Relaxed surfaces of YNa5O4 (Pbca)

Miller indices refer to the conventional cell with roughly a = 10.9 Å, b = 10.9 Å, c = 10.9 Å. A slab's termination, or an adsorbate's site, needn't be the most stable one. Unless it was free, the lattice is the bulk crystal's, which may come from another functional.

A (111) slab (80 Na, 64 O and 16 Y atoms), relaxed in r2SCAN:
160
Lattice="15.2397 0 0 -7.5547 13.2576 0 0 0 27.0795" pbc="T T F"
Na 13.281 0.939 7.843
Na 11.359 4.44 7.791
Y 7.74 4.513 7.983
Na 9.621 1.236 8.106
Na 0.146 4.401 8.091
Na 5.662 7.469 8.239
Na 3.337 11.169 8.181
Na 3.678 4.384 8.315
Na 2.052 8.025 8.308
Na 9.272 7.718 8.385
Na 0.13 11.19 8.375
Na 1.654 1.567 8.48
O 5.894 5.211 8.584
O 7.904 2.613 8.714
O 9.502 5.432 8.667
O 4.126 9.115 8.698
O 11.517 2.318 8.831
O -1.958 5.137 8.795
O 1.827 5.657 8.79
O 0.086 9.037 8.808
O 5.487 12.229 8.829
O 7.467 8.92 8.864
O -0.402 2.214 9.022
O 3.779 2.184 9.031
Na -2.112 9.843 9.042
Na -5.879 10.43 9.009
O -1.768 12.206 9.144
O 1.869 12.547 9.178
O -5.609 12.655 9.21
Na -0.459 6.913 9.275
O -4.21 8.794 9.257
Y 5.829 10.174 9.448
Y 3.977 0.06 9.477
Na -3.467 6.634 9.563
Na 7.36 0.512 9.667
Na 5.758 3.012 9.728
Y 13.196 3.291 9.849
Na 7.45 13.107 9.831
Na 11.54 0.206 9.945
Na 9.696 3.192 10.083
Na 5.448 5.797 10.793
Na 3.493 8.808 10.912
Y 1.922 5.656 10.952
Na 9.34 5.955 11.114
Na 0.079 9.089 11.063
Na 7.734 8.514 11.207
Y 1.74 12.044 11.318
Na 0.386 2.203 11.445
Na 3.482 2.473 11.389
Y -4.097 8.983 11.364
Na -1.748 11.858 11.486
Na -5.609 12.277 11.519
O 4.014 0.183 11.631
O 0.248 6.764 11.65
O 5.673 9.756 11.557
O 3.591 6.685 11.828
O -2.105 9.644 11.787
O 5.537 3.552 11.943
O 11.271 6.869 11.88
O 7.69 0.014 12.005
O 13.359 3.199 11.989
O 9.352 10.026 11.975
O 1.803 3.838 12.123
O 7.29 6.425 12.118
O 3.402 13.108 12.149
O 15.186 0.059 12.175
O 9.342 3.79 12.198
O 1.979 10.084 12.157
Na 12.968 0.908 12.467
Na 11.535 4.629 12.576
Na -1.718 7.454 12.614
Na 5.811 1.289 12.651
Na 9.419 1.551 12.723
Na 7.313 10.92 12.654
Y 7.34 4.401 12.772
Na -0.305 4.781 12.779
Na 5.449 7.78 12.828
Na 4.195 10.934 12.866
Na 1.817 7.898 13.068
Na 3.837 4.716 13.201
Na -3.967 13.161 13.879
Na -1.947 9.978 14.012
Na 10.915 6.942 14.213
Y 0.085 0.218 14.307
Na -5.579 10.097 14.251
Na 0.174 13.096 14.301
Na 13.245 3.068 14.356
Na 1.613 3.33 14.428
Na 7.796 6.956 14.426
Na 1.588 10.423 14.465
Na 3.574 13.247 14.504
Na 9.696 3.711 14.612
O 13.322 0.829 14.882
O 7.478 4.56 14.904
O 11.707 4.769 14.931
O -2.109 7.793 14.923
O 5.622 0.782 14.956
O 7.82 11.452 14.961
O 1.888 1.067 15.136
O 9.305 1.42 15.09
O -0.265 4.605 15.074
O 5.758 7.851 15.104
O 3.838 11.008 15.199
O 1.974 8.232 15.293
O -3.721 11.192 15.251
O 3.41 4.436 15.449
O -0.378 11.113 15.43
O 9.437 8.12 15.523
Na 7.038 2.416 15.634
Na 5.478 5.6 15.56
Na 1.617 6.018 15.594
Na 3.943 2.146 15.691
Y 3.967 8.894 15.716
Y -1.871 5.832 15.761
Na 7.376 9.363 15.872
Na -0.209 8.788 16.016
Na 5.77 11.922 15.965
Y -2.053 12.22 16.127
Na -3.623 9.068 16.168
Na -5.578 12.08 16.287
Na 12.968 1.427 16.997
Na 11.124 4.413 17.135
Y 9.468 1.328 17.231
Na 7.659 4.77 17.248
Na 1.666 1.607 17.352
Na 0.064 4.107 17.412
Na 3.336 11.243 17.517
Y 3.448 4.559 17.602
Y 9.281 7.702 17.631
O 4.08 9.082 17.822
Na 0.328 10.964 17.805
O 5.479 5.221 17.87
O -1.999 5.33 17.901
O 1.638 5.67 17.936
O 3.645 2.436 18.048
Na 1.981 8.034 18.037
O 7.826 2.406 18.058
Na 5.748 7.447 18.071
O 11.147 2.301 18.248
O 7.642 8.957 18.215
O 9.622 5.647 18.25
O -0.216 8.84 18.272
O -1.957 12.22 18.289
O 1.828 12.74 18.285
O -0.48 2.006 18.366
O -4.256 8.761 18.381
O 5.608 12.444 18.412
O -6.025 12.666 18.495
Na 5.77 3.052 18.599
Na -0.26 6.687 18.704
Na 5.837 10.158 18.695
Na 3.746 0.235 18.765
Na -2.182 9.851 18.771
Na -5.792 10.408 18.841
Na -3.468 6.707 18.898
Na 7.278 0.219 18.988
Na 13.043 3.383 18.973
Y 14.924 0.106 19.097
Na 9.383 3.68 19.236
Na 11.305 0.179 19.288
